Relaxed structures: Pnnm NiSb2(010) on Fm-3m PtIn2(111)

6 cells of NiSb2(010) on 7 of PtIn2(111), with [001] along [1-21]; the film is strained by +1.9% and +1.6% in the plane and −1.1% along its normal. The learned potential PET-MAD placed the film on the substrate, for up to three pairs of terminations. DFT then relaxed up to 6 Å on each side of the interface, with the rest of the substrate held and the rest of the film rigid, and the same atoms of each slab alone.

The interface (56 In, 24 Ni, 28 Pt and 48 Sb atoms), relaxed in r2SCAN+rVV10:
156
Lattice="0 7.8221 0 -15.8064 -3.9111 0 0 0 40.32" pbc="T T F"
In -15.801 -1.303 7.378
In -11.285 -1.303 7.378
In -6.769 -1.303 7.378
In -13.543 2.608 7.378
In -9.027 2.608 7.378
In -4.511 2.608 7.378
In -2.253 6.519 7.378
Pt -13.543 0 8.214
Pt -9.027 0 8.214
Pt -4.511 0 8.214
Pt -15.801 3.911 8.214
Pt -11.285 3.911 8.214
Pt -6.769 3.911 8.214
Pt -2.253 3.911 8.214
In -13.543 -2.606 9.14
In -15.801 1.305 9.14
In -11.285 1.305 9.14
In -6.769 1.305 9.14
In -2.253 1.305 9.14
In -9.027 5.216 9.14
In -4.511 5.216 9.14
In -15.804 -3.909 10.98
In -13.546 0.002 10.98
In -9.029 0.002 10.98
In -4.513 0.002 10.98
In -11.287 3.913 10.98
In -6.771 3.913 10.98
In -2.255 3.913 10.98
Pt -13.548 -2.607 11.896
Pt -11.29 1.304 11.896
Pt -6.774 1.304 11.896
Pt -2.258 1.304 11.896
Pt -9.032 5.215 11.896
Pt -4.516 5.215 11.896
Pt 0 5.215 11.896
In -11.29 -1.304 12.818
In -6.774 -1.304 12.818
In -13.548 2.607 12.818
In -9.032 2.607 12.818
In -4.516 2.607 12.818
In 0 2.607 12.818
In -2.258 6.519 12.818
In -13.548 -2.607 14.662
In -11.29 1.304 14.662
In -6.774 1.304 14.662
In -2.258 1.304 14.662
In -9.032 5.215 14.662
In -4.516 5.215 14.662
In 0 5.215 14.662
Pt -15.804 -1.319 15.543
Pt -11.283 -1.306 15.562
Pt -6.791 -1.302 15.579
Pt -13.545 2.609 15.572
Pt -9.036 2.585 15.606
Pt -4.528 2.589 15.56
Pt -2.252 6.536 15.58
In -13.55 -0.004 16.42
In -2.263 3.918 16.363
In -4.533 -0.033 16.537
In -15.789 3.904 16.524
In -11.268 3.907 16.51
In -6.781 3.903 16.488
In -9.055 -0.01 16.588
In -15.801 -1.428 18.284
In -11.336 -1.374 18.319
In -6.845 -1.28 18.327
In -4.485 2.46 18.293
In -13.511 2.702 18.31
In -2.211 6.685 18.338
In -9.027 2.577 18.396
Pt -2.222 3.872 19.023
Pt -13.632 -0.008 19.109
Pt -6.689 3.828 19.213
Pt -11.242 3.912 19.287
Pt -15.678 -3.877 19.379
Pt -9.208 -0.094 19.416
Pt -4.55 -0.003 19.388
In -4.37 5.186 19.808
In -0.065 5.196 19.904
In -11.557 1.328 20.113
In -7.02 1.303 20.263
In -2.342 1.441 20.404
In -13.4 -2.432 20.481
In -8.358 5.389 20.68
Sb -5.541 3.539 21.916
Sb -10.674 3.597 21.902
Sb -10.451 -0.502 21.98
Sb -5.308 -0.483 21.958
Sb -0.091 7.438 21.991
Sb -0.037 3.446 22.134
Ni -12.021 -2.35 22.841
Ni -11.872 1.534 22.846
Ni -6.681 1.507 22.886
Ni -1.472 1.528 22.887
Ni -1.383 5.436 22.923
Ni -6.808 5.451 22.902
Sb -2.901 -0.456 23.625
Sb -8.195 3.445 23.622
Sb -13.414 3.468 23.586
Sb -2.942 3.518 23.557
Sb -13.377 -0.37 23.663
Sb -8.149 -0.392 23.707
Sb -10.795 -2.385 25.082
Sb -10.778 1.519 25.101
Sb -5.505 1.518 25.102
Sb -0.25 1.52 25.105
Sb -5.536 5.435 25.091
Sb -0.231 5.432 25.117
Ni -14.582 -0.44 25.943
Ni -4.063 -0.439 25.933
Ni -14.585 3.483 25.921
Ni -9.341 3.48 25.924
Ni -4.067 3.479 25.904
Ni -9.337 -0.433 25.954
Sb -13.123 -2.394 26.771
Sb -13.131 1.522 26.769
Sb -7.862 1.528 26.768
Sb -2.597 1.527 26.76
Sb -7.873 5.427 26.774
Sb -2.603 5.421 26.758
Sb -10.538 -0.442 28.172
Sb -5.27 -0.442 28.172
Sb -10.538 3.47 28.172
Sb -5.27 3.47 28.172
Sb -0.001 3.469 28.172
Sb -0.001 7.381 28.172
Ni -11.996 -2.398 29.011
Ni -11.996 1.513 29.011
Ni -6.727 1.513 29.011
Ni -1.458 1.513 29.011
Ni -6.727 5.424 29.011
Ni -1.458 5.424 29.011
Sb -13.443 -0.442 29.832
Sb -8.174 -0.442 29.832
Sb -2.905 -0.442 29.832
Sb -13.443 3.469 29.832
Sb -8.174 3.469 29.832
Sb -2.905 3.469 29.832
Sb -11.014 -2.404 31.429
Sb -11.014 1.507 31.429
Sb -5.745 1.507 31.429
Sb -0.476 1.507 31.429
Sb -5.745 5.418 31.429
Sb -0.476 5.418 31.429
Ni -14.705 -0.45 31.933
Ni -9.436 -0.45 31.933
Ni -4.167 -0.45 31.933
Ni -14.705 3.461 31.933
Ni -9.436 3.461 31.933
Ni -4.167 3.461 31.933
Sb -13.513 -2.406 32.974
Sb -13.513 1.506 32.974
Sb -8.244 1.506 32.974
Sb -2.975 1.506 32.974
Sb -8.244 5.417 32.974
Sb -2.975 5.417 32.974

The strained slab of Pnnm NiSb2(010) alone (24 Ni and 48 Sb atoms), relaxed in r2SCAN+rVV10:
72
Lattice="0 7.8221 0 -15.8064 -3.9111 0 0 0 25.6" pbc="T T F"
Sb -10.929 -0.434 7.315
Sb -5.66 -0.434 7.315
Sb -10.929 3.477 7.315
Sb -5.66 3.477 7.315
Sb -0.392 3.477 7.315
Sb -0.392 7.388 7.315
Ni -12.1 -2.387 8.332
Ni -12.1 1.524 8.332
Ni -6.831 1.524 8.332
Ni -1.563 1.524 8.332
Ni -6.832 5.436 8.332
Ni -1.563 5.436 8.332
Sb -13.655 -0.426 8.85
Sb -8.386 -0.426 8.85
Sb -3.118 -0.426 8.85
Sb -13.655 3.485 8.85
Sb -8.386 3.485 8.85
Sb -3.118 3.485 8.85
Sb -10.76 -2.39 10.403
Sb -10.76 1.521 10.403
Sb -5.491 1.521 10.403
Sb -0.222 1.521 10.403
Sb -5.491 5.432 10.403
Sb -0.222 5.432 10.403
Ni -14.6 -0.436 11.275
Ni -9.331 -0.436 11.275
Ni -4.062 -0.436 11.275
Ni -14.6 3.475 11.275
Ni -9.331 3.475 11.275
Ni -4.062 3.475 11.275
Sb -13.126 -2.394 12.11
Sb -13.126 1.517 12.11
Sb -7.858 1.517 12.11
Sb -2.589 1.517 12.11
Sb -7.858 5.428 12.11
Sb -2.589 5.428 12.11
Sb -15.775 -0.435 13.499
Sb -10.506 -0.436 13.499
Sb -5.238 -0.435 13.499
Sb -15.775 3.476 13.499
Sb -10.506 3.476 13.499
Sb -5.238 3.476 13.499
Ni -11.964 -2.392 14.338
Ni -11.964 1.519 14.338
Ni -6.695 1.519 14.338
Ni -1.426 1.519 14.338
Ni -6.695 5.43 14.338
Ni -1.426 5.43 14.338
Sb -13.411 -0.436 15.159
Sb -8.142 -0.436 15.159
Sb -2.873 -0.436 15.159
Sb -13.411 3.475 15.159
Sb -8.142 3.475 15.159
Sb -2.873 3.475 15.159
Sb -10.982 -2.398 16.756
Sb -10.982 1.513 16.756
Sb -5.713 1.513 16.756
Sb -0.444 1.513 16.756
Sb -5.713 5.425 16.756
Sb -0.444 5.425 16.756
Ni -14.673 -0.444 17.259
Ni -9.404 -0.444 17.259
Ni -4.135 -0.444 17.259
Ni -14.673 3.467 17.259
Ni -9.404 3.467 17.259
Ni -4.135 3.467 17.259
Sb -13.481 -2.399 18.3
Sb -13.481 1.512 18.3
Sb -8.212 1.512 18.3
Sb -2.943 1.512 18.3
Sb -8.212 5.423 18.3
Sb -2.943 5.423 18.3
